Relaxed point defects in LiCu4BeMg9Al5Te20 (I-4)

Each is one defect in a periodic cell, named by the atoms that it adds and removes. Nearby atoms may have rearranged, and its site needn't be the most stable one. Unless it was free, the lattice is the bulk crystal's, which may come from another functional.

Be in place of one Te atom (Al10Be3Cu8Li2Mg18Te39, charge -3, atomic moments summing to 0.4 μB), relaxed in r2SCAN+rVV10:
80
Lattice="0 0 12.3159 13.8909 0 0 0 13.8909 0" pbc="T T T"
Mg 12.596 4.194 0.006
Cu 5.397 10.974 0.161
Be 6.975 6.485 0.389
Cu 3.21 5.562 0.501
Be 4.93 6.843 0.978
Te 9.06 7.427 1.405
Te 6.394 2.055 1.451
Te 10.382 3.455 1.503
Te 12.99 9.097 1.54
Te 7.449 11.879 1.497
Te 2.007 0.81 1.605
Te 0.898 4.808 1.594
Te 11.883 13.105 1.593
Te 3.361 10.548 1.659
Mg 5.417 4.768 2.164
Al 4.17 8.172 2.695
Al 6.943 0.055 3.048
Al 9.695 5.487 3.048
Mg 8.247 9.62 2.987
Mg 0.001 6.963 3.122
Mg 11.2 1.393 3.177
Al 1.48 2.82 3.211
Al 12.492 11.104 3.173
Mg 2.707 12.622 3.284
Te 7.524 4.884 4.341
Te 3.621 3.524 4.498
Te 6.081 8.955 4.519
Te 8.979 0.6 4.637
Te 11.73 6.031 4.637
Te 2.164 7.849 4.575
Te 10.419 10.46 4.626
Te 4.958 13.42 4.703
Te 13.387 2.034 4.832
Te 0.537 11.839 4.873
Cu 4.101 1.548 6.116
Mg 8.186 2.843 6.074
Mg 2.813 5.642 6.109
Li 6.962 6.911 6.061
Mg 5.671 11.131 6.13
Cu 9.856 12.529 6.083
Cu 12.512 4.081 6.18
Mg 11.094 8.252 6.213
Cu 1.446 9.762 6.175
Be 0.018 13.886 6.196
Te 2.087 0.555 7.493
Te 11.871 13.318 7.513
Te 10.454 3.454 7.623
Te 0.594 4.932 7.647
Te 7.894 11.818 7.597
Te 8.897 7.724 7.738
Te 13.364 8.943 7.667
Te 3.461 10.362 7.702
Te 6.049 2.193 7.751
Te 4.959 6.207 7.812
Al 11.12 1.405 9.118
Mg 1.472 2.754 9.145
Al 2.769 12.431 9.127
Mg 12.353 11.063 9.184
Mg 6.948 13.852 9.167
Mg 9.697 5.612 9.274
Al 0.083 6.948 9.3
Al 5.544 4.202 9.394
Al 7.772 9.677 9.37
Mg 4.338 8.33 9.521
Te 9.13 0.803 10.731
Te 13.142 2.02 10.679
Te 10.181 10.261 10.738
Te 0.721 11.837 10.662
Te 4.819 12.884 10.74
Te 11.889 6.405 10.821
Te 3.497 3.546 10.895
Te 7.605 4.815 10.95
Te 2.084 7.361 10.964
Te 6.03 8.531 11.7
Mg 4.227 1.246 12.282
Cu 8.394 2.747 12.282
Cu 11.008 8.373 12.292
Mg 1.364 9.685 12.31
Mg 9.704 12.455 12.301
Li 0.02 13.87 12.294

Al in place of one Te atom (Al11Be2Cu8Li2Mg18Te39, charge +3), loosely relaxed in r2SCAN+rVV10:
80
Lattice="0 0 12.3159 13.8909 0 0 0 13.8909 0" pbc="T T T"
Li 0.064 0.018 0.049
Cu 2.672 5.508 0.007
Cu 11.024 8.395 0.015
Mg 9.827 12.561 0.125
Te 4.805 6.448 1.249
Te 8.946 7.525 1.282
Te 7.462 11.916 1.399
Te 6.237 2.095 1.521
Te 13.018 9.014 1.535
Te 3.512 10.446 1.489
Te 2.111 0.716 1.64
Te 11.963 13.2 1.737
Te 0.904 4.761 1.758
Al 8.862 3.063 2.306
Al 9.565 5.551 2.887
Al 4.143 8.386 2.949
Mg 8.263 9.727 2.916
Mg 5.266 4.347 2.985
Al 6.864 13.845 3.017
Al 12.6 11.057 3.061
Al 1.419 2.65 3.222
Mg 13.851 6.937 3.158
Mg 2.815 12.477 3.252
Te 8.978 1.067 4.188
Mg 11.526 13.772 4.439
Te 7.532 4.978 4.493
Te 11.603 5.947 4.494
Te 6.171 8.954 4.512
Te 10.441 10.537 4.543
Te 2.154 7.857 4.587
Te 5.01 13.359 4.748
Te 3.406 3.376 4.761
Te 0.559 11.858 4.824
Te 13.323 2.019 4.852
Cu 12.424 4.083 6.123
Mg 11.072 8.229 6.072
Cu 1.468 9.815 6.126
Be 0.132 0.061 6.18
Cu 4.18 1.418 6.215
Mg 8.161 2.872 6.208
Mg 2.707 5.66 6.18
Li 6.924 7.034 6.201
Mg 5.686 11.092 6.189
Cu 10.084 12.151 6.442
Te 2.142 0.485 7.483
Te 13.32 8.997 7.494
Te 10.429 3.515 7.644
Te 0.445 4.973 7.607
Te 11.92 13.462 7.551
Te 4.925 6.178 7.74
Te 3.442 10.383 7.661
Te 7.91 11.781 7.748
Te 6.076 2.127 7.818
Te 8.966 7.729 7.772
Mg 1.382 2.699 8.947
Al 13.786 7.041 9.149
Mg 12.508 11.105 9.094
Al 2.779 12.417 9.145
Al 11.142 1.58 9.208
Mg 7.049 0.02 9.347
Al 5.494 4.208 9.322
Mg 9.682 5.578 9.359
Mg 4.179 8.293 9.356
Al 8.385 9.721 9.358
Te 13.214 2.039 10.714
Te 3.379 3.578 10.742
Te 0.736 11.895 10.685
Te 4.82 12.975 10.72
Te 11.855 6.448 10.839
Te 1.918 7.468 10.79
Te 10.44 10.393 10.827
Te 9.217 0.945 10.919
Te 6.378 9.008 10.945
Te 7.462 4.953 10.974
Mg 13.675 4.579 11.633
Mg 4.058 1.312 12.12
Cu 8.088 2.826 12.228
Be 6.887 6.994 12.3
Mg 1.31 9.721 12.285
Cu 5.491 11.023 12.28

Al in place of one Te atom (Al11Be2Cu8Li2Mg18Te39, charge +5), relaxed in r2SCAN+rVV10:
80
Lattice="0 0 12.3159 13.8909 0 0 0 13.8909 0" pbc="T T T"
Cu 2.857 5.553 0.023
Cu 5.585 10.935 0.009
Te 4.982 6.291 1.234
Te 8.978 7.491 1.307
Te 12.958 9.249 1.408
Te 3.506 10.434 1.448
Te 7.503 11.912 1.401
Te 6.369 2.046 1.474
Te 10.304 3.46 1.474
Te 11.925 13.257 1.487
Te 0.829 4.866 1.556
Al 4.23 8.275 2.716
Al 9.628 5.505 2.922
Mg 13.816 7.155 2.88
Mg 8.361 9.729 2.891
Mg 5.537 4.207 2.974
Al 12.43 11.229 3.008
Al 6.888 13.88 2.97
Mg 10.858 1.304 3.096
Al 0.636 3.988 4.001
Mg 3.327 10.798 4.213
Te 11.78 6.037 4.448
Te 2.201 7.805 4.426
Te 6.052 9.164 4.433
Te 3.199 3.343 4.527
Te 4.658 13.364 4.53
Te 7.652 4.993 4.558
Te 10.498 10.484 4.576
Te 8.78 0.472 4.713
Te 13.369 1.685 4.675
Te 0.612 11.992 4.767
Al 2.054 0.549 4.857
Cu 12.725 4.027 5.821
Li 6.957 7.148 6.022
Cu 1.504 9.816 5.99
Mg 8.246 2.804 6.124
Mg 11.196 8.263 6.109
Cu 9.813 12.427 6.079
Cu 3.909 1.449 6.224
Mg 2.921 5.704 6.18
Mg 5.748 11.278 6.265
Be 13.752 13.73 6.452
Te 10.662 3.452 7.419
Te 0.599 4.989 7.468
Te 13.45 9.029 7.51
Te 3.467 10.388 7.564
Te 11.734 13.266 7.585
Te 1.921 0.54 7.67
Te 5.962 2.145 7.655
Te 5.071 6.22 7.704
Te 8.995 7.714 7.651
Te 7.949 11.713 7.723
Al 11.146 1.48 9.099
Mg 1.31 2.926 9.144
Al 13.873 7 9.138
Mg 6.982 13.87 9.134
Mg 9.745 5.524 9.159
Mg 12.487 11.073 9.152
Al 2.8 12.339 9.158
Al 5.531 4.208 9.285
Mg 4.224 8.264 9.339
Al 8.383 9.638 9.302
Te 9.081 0.981 10.647
Te 13.127 2.09 10.709
Te 11.858 6.462 10.716
Te 0.777 11.898 10.685
Te 4.86 12.847 10.678
Te 3.441 3.569 10.784
Te 7.562 4.873 10.849
Te 1.996 7.421 10.771
Te 10.385 10.355 10.799
Te 6.407 8.933 10.928
Mg 4.583 1.361 11.878
Li 0.095 0.069 12.244
Be 7.021 6.894 12.203
Mg 1.338 9.679 12.227
Mg 9.718 12.647 12.188
Cu 8.319 2.861 12.26
Mg 12.477 4.281 12.288
Cu 10.986 8.344 12.268

Al in place of one Te atom (Al11Be2Cu8Li2Mg18Te39, charge -1), loosely relaxed in r2SCAN+rVV10:
80
Lattice="0 0 12.3159 13.8909 0 0 0 13.8909 0" pbc="T T T"
Mg 12.561 4.152 0.045
Cu 11.102 8.391 0.038
Mg 9.719 12.567 0.01
Mg 1.436 9.675 0.07
Cu 3.224 5.199 0.521
Al 5.032 6.679 1.143
Te 9.028 7.548 1.302
Te 6.402 1.956 1.416
Te 10.321 3.473 1.521
Te 7.502 11.863 1.496
Te 1.985 0.789 1.631
Te 0.859 4.752 1.643
Te 13.052 9.128 1.591
Te 3.561 10.545 1.568
Te 11.889 13.148 1.628
Mg 4.941 4.154 2.424
Al 9.57 5.552 2.946
Al 4.193 8.325 2.913
Mg 8.308 9.657 3.011
Mg 13.856 6.942 3.139
Al 6.937 13.888 3.071
Mg 11.121 1.399 3.212
Al 12.493 11.141 3.196
Mg 2.733 12.565 3.245
Al 1.359 2.745 3.254
Te 7.356 4.947 4.199
Te 11.623 6.046 4.585
Te 2.123 7.891 4.6
Te 6.165 8.988 4.601
Te 8.928 0.577 4.693
Te 3.431 3.397 4.69
Te 10.451 10.463 4.679
Te 4.945 13.384 4.718
Te 13.295 2.029 4.877
Te 0.548 11.854 4.863
Mg 8.133 2.924 5.97
Mg 2.767 5.686 6.13
Li 6.972 6.889 6.075
Cu 9.826 12.502 6.14
Cu 4.094 1.425 6.221
Cu 12.455 4.13 6.167
Mg 11.215 8.26 6.222
Cu 1.405 9.794 6.194
Mg 5.642 11.138 6.184
Be 13.88 13.881 6.194
Te 2.041 0.518 7.521
Te 11.854 13.322 7.526
Te 10.406 3.472 7.588
Te 6.074 2.209 7.714
Te 0.559 4.939 7.655
Te 8.984 7.709 7.742
Te 3.427 10.382 7.697
Te 7.876 11.782 7.699
Te 4.942 6.208 7.773
Te 13.447 8.897 7.775
Al 11.099 1.435 9.101
Mg 1.423 2.734 9.114
Mg 6.968 0.04 9.205
Mg 12.544 11.135 9.157
Al 2.77 12.439 9.152
Mg 9.773 5.572 9.327
Al 8.386 9.746 9.287
Al 5.559 4.211 9.351
Al 0.169 6.88 9.398
Mg 4.235 8.316 9.43
Te 9.118 0.892 10.747
Te 13.115 2.03 10.667
Te 4.824 12.969 10.702
Te 3.501 3.482 10.817
Te 10.439 10.362 10.804
Te 0.797 11.836 10.754
Te 7.575 4.928 10.919
Te 11.95 6.415 10.892
Te 6.466 9.029 10.941
Te 2.229 7.297 11.127
Be 7.008 6.983 12.248
Li 13.889 0.009 12.299
Mg 4.177 1.232 12.289
Cu 8.35 2.867 12.272
Cu 5.546 11.042 12.304

Al in place of one Te atom (Al11Be2Cu8Li2Mg18Te39, charge -3), relaxed in r2SCAN+rVV10:
80
Lattice="0 0 12.3159 13.8909 0 0 0 13.8909 0" pbc="T T T"
Mg 4.221 1.282 0.02
Mg 12.545 4.198 0.008
Be 7.004 6.88 0.046
Cu 11.111 8.349 0.047
Mg 9.72 12.545 0.013
Mg 1.512 9.601 0.058
Cu 3.154 5.153 0.484
Al 4.863 6.699 0.884
Te 9.045 7.514 1.347
Te 6.386 2.051 1.518
Te 10.33 3.472 1.517
Te 7.476 11.885 1.478
Te 2.004 0.792 1.622
Te 0.834 4.744 1.631
Te 13.081 9.115 1.576
Te 3.566 10.511 1.627
Te 11.901 13.148 1.608
Mg 5.156 4.561 2.483
Al 4.25 8.131 2.84
Al 9.619 5.534 3
Mg 8.238 9.646 2.973
Al 6.941 0.026 3.065
Mg 0.032 6.95 3.145
Mg 11.15 1.406 3.197
Al 1.416 2.767 3.239
Al 12.508 11.128 3.169
Mg 2.772 12.571 3.222
Te 7.511 4.922 4.389
Te 3.496 3.431 4.649
Te 11.681 6.046 4.584
Te 2.174 7.865 4.616
Te 6.155 8.98 4.612
Te 10.394 10.513 4.582
Te 8.957 0.577 4.679
Te 4.965 13.385 4.738
Te 0.567 11.867 4.826
Te 13.332 2.022 4.851
Mg 8.199 2.865 6.068
Li 6.943 6.918 6.133
Mg 11.077 8.291 6.108
Cu 9.835 12.509 6.13
Cu 4.089 1.463 6.204
Cu 12.476 4.106 6.15
Mg 2.731 5.639 6.158
Cu 1.436 9.803 6.164
Mg 5.627 11.116 6.204
Be 0.005 13.878 6.177
Te 2.046 0.517 7.514
Te 13.289 9.003 7.546
Te 11.864 13.332 7.523
Te 10.449 3.459 7.625
Te 6.067 2.203 7.74
Te 0.502 4.987 7.657
Te 7.878 11.813 7.69
Te 4.912 6.198 7.809
Te 8.95 7.74 7.758
Te 3.425 10.341 7.75
Al 11.122 1.426 9.132
Mg 1.39 2.774 9.067
Mg 12.535 11.12 9.124
Mg 6.948 0.033 9.23
Al 2.769 12.434 9.162
Mg 9.713 5.576 9.321
Al 0.108 7.1 9.312
Al 8.36 9.783 9.325
Al 5.52 4.207 9.387
Mg 4.214 8.249 9.569
Te 13.136 2.016 10.694
Te 0.795 11.782 10.745
Te 4.812 12.97 10.741
Te 9.121 0.877 10.761
Te 3.454 3.438 10.799
Te 11.882 6.409 10.824
Te 10.467 10.351 10.819
Te 7.561 4.885 10.932
Te 6.492 8.97 10.998
Te 2.149 7.226 11.099
Cu 8.327 2.832 12.31
Cu 5.509 10.988 12.31
Li 0.035 13.863 12.289

Al in place of one Te atom (Al11Be2Cu8Li2Mg18Te39, charge +2, atomic moments summing to 0.4 μB), loosely relaxed in r2SCAN+rVV10:
80
Lattice="0 0 12.3159 13.8909 0 0 0 13.8909 0" pbc="T T T"
Li 13.887 0.01 0.033
Cu 2.678 5.49 0.019
Be 6.92 6.947 0.015
Cu 10.984 8.37 0.047
Mg 9.779 12.573 0.095
Te 4.819 6.414 1.271
Te 6.239 2.082 1.437
Te 8.96 7.456 1.354
Te 7.453 11.92 1.418
Te 13.007 9.021 1.533
Te 3.515 10.44 1.501
Te 2.022 0.706 1.632
Te 11.914 13.204 1.725
Te 0.886 4.775 1.76
Al 9.35 3.015 2.011
Al 4.157 8.367 2.948
Mg 8.273 9.704 2.889
Al 6.89 0.037 2.976
Mg 5.399 4.286 2.981
Al 9.574 5.448 3.014
Al 12.585 11.07 3.053
Al 1.403 2.657 3.224
Mg 13.84 6.956 3.178
Mg 2.831 12.504 3.244
Te 9.008 1.158 4.126
Mg 11.485 13.786 4.438
Te 6.166 8.989 4.506
Te 10.436 10.548 4.538
Te 7.494 5.09 4.602
Te 11.63 6.029 4.575
Te 2.161 7.856 4.59
Te 3.417 3.396 4.712
Te 5.031 13.408 4.723
Te 0.561 11.863 4.805
Te 13.307 2.037 4.861
Cu 12.433 4.117 6.143
Mg 11.076 8.28 6.121
Cu 1.467 9.824 6.118
Be 0.119 0.062 6.166
Cu 4.151 1.448 6.2
Mg 8.146 2.917 6.152
Mg 2.728 5.65 6.176
Li 6.878 7.095 6.247
Mg 5.656 11.126 6.153
Cu 10.052 12.182 6.415
Te 2.127 0.493 7.478
Te 13.342 9.014 7.527
Te 11.92 13.439 7.535
Te 10.42 3.516 7.628
Te 0.471 4.972 7.627
Te 3.44 10.392 7.661
Te 7.885 11.749 7.721
Te 6.064 2.151 7.788
Te 4.903 6.184 7.791
Te 8.962 7.73 7.794
Mg 1.388 2.701 8.976
Mg 12.489 11.105 9.122
Al 2.766 12.425 9.144
Al 11.108 1.555 9.163
Al 13.807 7.037 9.168
Mg 6.977 13.888 9.271
Al 5.503 4.198 9.352
Mg 9.665 5.559 9.367
Mg 4.178 8.311 9.383
Al 8.372 9.716 9.37
Te 13.175 2.022 10.693
Te 0.729 11.892 10.695
Te 4.791 12.973 10.726
Te 9.163 0.857 10.782
Te 3.382 3.548 10.767
Te 11.849 6.456 10.834
Te 1.928 7.47 10.819
Te 10.426 10.375 10.847
Te 7.482 4.894 11
Te 6.387 8.983 10.974
Mg 13.58 4.537 11.681
Mg 4.057 1.295 12.199
Cu 8.209 2.74 12.234
Mg 1.312 9.723 12.302
Cu 5.494 11.019 12.281

Al in place of one Te atom (Al11Be2Cu8Li2Mg18Te39, charge +4, atomic moments summing to 0.5 μB), relaxed in r2SCAN+rVV10:
80
Lattice="0 0 12.3159 13.8909 0 0 0 13.8909 0" pbc="T T T"
Cu 2.851 5.544 0.019
Te 4.96 6.311 1.241
Te 8.964 7.492 1.308
Te 12.963 9.217 1.433
Te 3.517 10.457 1.449
Te 7.513 11.913 1.394
Te 6.368 2.034 1.508
Te 10.288 3.478 1.45
Te 11.926 13.226 1.514
Te 0.837 4.817 1.562
Al 4.211 8.296 2.734
Al 9.623 5.511 2.926
Mg 13.813 7.1 2.896
Mg 8.334 9.721 2.888
Mg 5.505 4.217 2.975
Al 12.425 11.191 3.047
Al 6.917 13.856 3.006
Mg 10.882 1.337 3.079
Al 0.705 3.823 3.964
Mg 3.266 10.898 4.201
Te 2.18 7.834 4.424
Te 6.056 9.125 4.435
Te 7.644 4.979 4.55
Te 11.744 6.061 4.459
Al 2.116 0.556 4.562
Te 3.255 3.447 4.624
Te 10.452 10.469 4.578
Te 4.81 13.31 4.613
Te 8.83 0.487 4.712
Te 13.221 1.74 4.728
Te 0.558 11.928 4.757
Cu 12.719 4.062 5.816
Li 6.971 7.121 6.032
Cu 1.49 9.807 6.006
Cu 3.944 1.418 6.14
Mg 8.26 2.805 6.136
Mg 11.182 8.267 6.115
Cu 9.829 12.433 6.089
Mg 2.884 5.78 6.215
Mg 5.781 11.216 6.277
Be 13.779 13.742 6.36
Te 10.64 3.492 7.461
Te 0.583 4.989 7.504
Te 13.439 9.002 7.532
Te 1.947 0.539 7.556
Te 5.968 2.16 7.645
Te 3.461 10.394 7.567
Te 11.769 13.278 7.565
Te 5.062 6.257 7.724
Te 8.994 7.711 7.678
Te 7.969 11.714 7.736
Al 11.145 1.484 9.087
Mg 1.332 2.862 9.095
Mg 12.5 11.081 9.137
Al 2.79 12.39 9.111
Mg 6.992 13.887 9.119
Mg 9.723 5.526 9.206
Al 13.857 6.981 9.166
Al 5.519 4.218 9.272
Al 8.396 9.647 9.317
Mg 4.209 8.294 9.363
Te 9.09 0.969 10.656
Te 13.139 2.074 10.692
Te 0.792 11.897 10.67
Te 4.856 12.868 10.651
Te 3.434 3.567 10.769
Te 11.847 6.449 10.752
Te 1.983 7.428 10.793
Te 10.41 10.349 10.804
Te 7.528 4.878 10.866
Te 6.41 8.952 10.938
Mg 4.624 1.382 11.868
Li 0.064 0.044 12.239
Be 6.997 6.905 12.215
Mg 1.333 9.694 12.246
Mg 9.737 12.638 12.2
Cu 8.29 2.853 12.258
Mg 12.489 4.25 12.285
Cu 10.988 8.343 12.291
Cu 5.583 10.97 12.31

Al in place of one Te atom (Al11Be2Cu8Li2Mg18Te39, charge -2, atomic moments summing to 0.3 μB), loosely relaxed in r2SCAN+rVV10:
80
Lattice="0 0 12.3159 13.8909 0 0 0 13.8909 0" pbc="T T T"
Mg 12.561 4.178 0.025
Cu 11.113 8.368 0.046
Mg 9.714 12.555 0.011
Mg 1.481 9.625 0.059
Cu 3.207 5.16 0.517
Al 4.965 6.662 1.044
Te 9.035 7.529 1.318
Te 6.392 2.001 1.467
Te 10.33 3.479 1.512
Te 7.488 11.87 1.495
Te 1.99 0.787 1.625
Te 0.854 4.749 1.634
Te 13.071 9.122 1.583
Te 3.566 10.523 1.596
Te 11.89 13.152 1.615
Mg 5.051 4.339 2.478
Al 4.227 8.23 2.882
Al 9.587 5.542 2.971
Mg 8.272 9.643 2.994
Al 6.937 0.011 3.071
Mg 0.001 6.945 3.141
Mg 11.129 1.407 3.202
Al 1.38 2.754 3.244
Al 12.5 11.138 3.178
Mg 2.75 12.563 3.23
Te 7.442 4.92 4.31
Te 11.65 6.048 4.576
Te 2.147 7.883 4.609
Te 6.161 8.986 4.615
Te 10.426 10.481 4.632
Te 8.942 0.574 4.688
Te 3.454 3.406 4.673
Te 4.951 13.384 4.728
Te 0.555 11.866 4.844
Te 13.307 2.029 4.864
Mg 8.176 2.892 6.029
Mg 2.749 5.665 6.138
Li 6.958 6.9 6.1
Cu 9.828 12.5 6.133
Cu 4.09 1.439 6.217
Cu 12.465 4.126 6.153
Mg 11.147 8.273 6.167
Cu 1.412 9.803 6.178
Mg 5.632 11.13 6.199
Be 13.884 13.884 6.186
Te 2.038 0.521 7.521
Te 11.854 13.33 7.523
Te 10.434 3.471 7.608
Te 6.071 2.205 7.726
Te 0.531 4.969 7.65
Te 8.964 7.723 7.747
Te 13.366 8.952 7.668
Te 3.418 10.366 7.721
Te 7.877 11.796 7.699
Te 4.927 6.2 7.783
Al 11.11 1.434 9.117
Mg 1.41 2.763 9.091
Mg 12.535 11.135 9.144
Mg 6.958 0.04 9.22
Al 2.763 12.438 9.16
Mg 9.751 5.58 9.325
Al 8.374 9.762 9.3
Al 5.542 4.21 9.366
Al 0.145 6.987 9.35
Mg 4.217 8.283 9.486
Te 13.128 2.026 10.676
Te 4.817 12.972 10.72
Te 9.12 0.889 10.757
Te 3.481 3.461 10.808
Te 10.447 10.354 10.812
Te 0.794 11.803 10.757
Te 7.57 4.913 10.921
Te 11.927 6.418 10.857
Te 6.476 9.012 10.956
Te 2.192 7.248 11.107
Mg 4.195 1.257 12.314
Cu 8.337 2.857 12.29
Be 7.001 6.954 12.281
Cu 5.53 11.023 12.308
Li 0.011 13.883 12.291

Al in place of one Cu atom (Al11Be2Cu7Li2Mg18Te40, charge +2), relaxed in r2SCAN+rVV10:
80
Lattice="0 0 12.3159 13.8909 0 0 0 13.8909 0" pbc="T T T"
Li 13.846 0.016 0.005
Mg 12.588 4.188 -0.001
Cu 2.848 5.482 0.041
Cu 11.06 8.358 0.04
Mg 4.156 1.388 0.075
Be 6.957 6.901 0.07
Te 4.905 6.366 1.342
Te 8.998 7.478 1.335
Te 6.448 2.022 1.444
Te 10.369 3.474 1.505
Te 3.503 10.391 1.518
Te 7.522 11.88 1.496
Te 1.978 0.756 1.6
Te 0.896 4.774 1.587
Te 13.002 9.11 1.594
Te 11.851 13.14 1.625
Mg 5.559 4.174 2.985
Al 9.703 5.506 2.992
Al 4.235 8.279 3.022
Mg 8.396 9.605 3.003
Al 6.902 0.08 3.12
Mg 13.882 6.927 3.084
Mg 11.141 1.408 3.21
Al 1.405 2.758 3.196
Al 12.467 11.14 3.18
Mg 2.719 12.583 3.241
Te 7.696 4.929 4.555
Te 11.719 6.051 4.586
Te 2.17 7.858 4.567
Te 6.209 8.97 4.552
Te 8.946 0.509 4.681
Te 3.469 3.404 4.661
Te 10.425 10.482 4.671
Te 4.923 13.375 4.705
Te 13.339 2.03 4.827
Te 0.546 11.851 4.813
Cu 12.461 4.088 6.118
Mg 2.757 5.635 6.149
Cu 1.416 9.803 6.121
Cu 4.079 1.435 6.202
Mg 8.251 2.754 6.16
Li 6.953 6.942 6.154
Mg 11.133 8.247 6.169
Mg 5.635 11.137 6.158
Cu 9.81 12.477 6.184
Be 13.887 13.888 6.159
Te 2.039 0.547 7.51
Te 11.852 13.344 7.498
Te 10.474 3.479 7.644
Te 0.517 4.943 7.601
Te 13.378 8.95 7.62
Te 3.412 10.411 7.648
Te 6.037 2.166 7.744
Te 7.843 11.745 7.72
Te 4.941 6.186 7.754
Te 8.944 7.698 7.784
Al 11.162 1.442 9.118
Mg 1.374 2.77 9.1
Mg 12.497 11.134 9.083
Al 2.671 12.429 9.097
Mg 7.038 0.045 9.2
Al 13.878 6.929 9.224
Al 5.524 4.197 9.344
Mg 4.096 8.285 9.303
Al 8.436 9.743 9.288
Mg 9.72 5.545 9.363
Te 9.132 0.94 10.74
Te 13.146 2.021 10.701
Te 0.73 11.887 10.722
Te 4.782 13.045 10.724
Te 3.466 3.523 10.801
Te 10.437 10.344 10.825
Te 11.886 6.425 10.852
Te 1.997 7.424 10.859
Te 6.38 8.961 10.934
Te 7.494 4.935 10.969
Mg 1.235 9.662 12.241
Mg 9.774 12.614 12.233
Cu 8.396 2.901 12.281
Al 5.531 11.064 12.304

Al in place of one Be atom (Al11BeCu8Li2Mg18Te40, charge +1), relaxed in r2SCAN+rVV10:
80
Lattice="0 0 12.3159 13.8909 0 0 0 13.8909 0" pbc="T T T"
Mg 4.194 1.316 0.002
Cu 2.866 5.537 0.026
Be 6.947 6.945 0.001
Cu 11.022 8.355 0.027
Mg 1.316 9.698 -0.001
Mg 9.701 12.576 0.003
Te 4.914 6.393 1.342
Te 8.976 7.497 1.342
Te 6.427 2.008 1.469
Te 10.351 3.486 1.485
Te 3.543 10.404 1.487
Te 7.47 11.881 1.471
Te 2.01 0.752 1.603
Te 0.901 4.798 1.556
Te 12.99 9.095 1.556
Te 11.884 13.141 1.603
Mg 5.568 4.197 2.949
Al 9.686 5.53 2.972
Al 4.208 8.359 2.974
Mg 8.329 9.693 2.952
Al 6.95 0 3.072
Al 1.469 2.785 3.131
Mg 0.004 6.947 3.078
Al 12.426 11.108 3.131
Mg 11.078 1.387 3.155
Mg 2.825 12.508 3.152
Te 7.698 4.934 4.55
Te 11.717 6.067 4.563
Te 2.176 7.828 4.568
Te 6.197 8.956 4.551
Te 8.95 0.522 4.695
Te 13.302 2.155 4.741
Te 3.479 3.423 4.652
Te 10.417 10.471 4.655
Te 0.597 11.742 4.737
Te 4.949 13.37 4.695
Mg 8.254 2.765 6.149
Al 0.004 0.001 6.155
Cu 4.158 1.456 6.16
Cu 12.436 4.161 6.157
Mg 2.769 5.641 6.16
Li 6.949 6.945 6.157
Mg 11.126 8.251 6.161
Cu 1.452 9.745 6.159
Mg 5.639 11.125 6.151
Cu 9.741 12.441 6.164
Te 2.155 0.592 7.573
Te 0.524 4.95 7.616
Te 13.37 8.946 7.617
Te 11.745 13.295 7.577
Te 6.069 2.177 7.748
Te 10.471 3.476 7.66
Te 3.422 10.413 7.662
Te 7.826 11.717 7.746
Te 4.937 6.196 7.761
Te 8.959 7.695 7.764
Mg 6.949 0 9.238
Al 11.111 1.467 9.182
Mg 1.391 2.821 9.154
Al 0.001 6.947 9.241
Mg 12.508 11.069 9.163
Al 2.786 12.423 9.185
Al 5.533 4.209 9.341
Al 8.36 9.684 9.34
Mg 9.697 5.564 9.363
Mg 4.199 8.324 9.364
Te 13.146 2.011 10.706
Te 0.753 11.881 10.713
Te 9.099 0.901 10.759
Te 3.488 3.542 10.828
Te 11.884 6.424 10.845
Te 2.009 7.47 10.844
Te 10.404 10.349 10.828
Te 4.798 12.991 10.761
Te 7.499 4.918 10.972
Te 6.395 8.974 10.973
Li 0.001 0.002 12.313
Cu 8.356 2.868 12.286
Mg 12.579 4.191 12.311
Cu 5.536 11.023 12.288
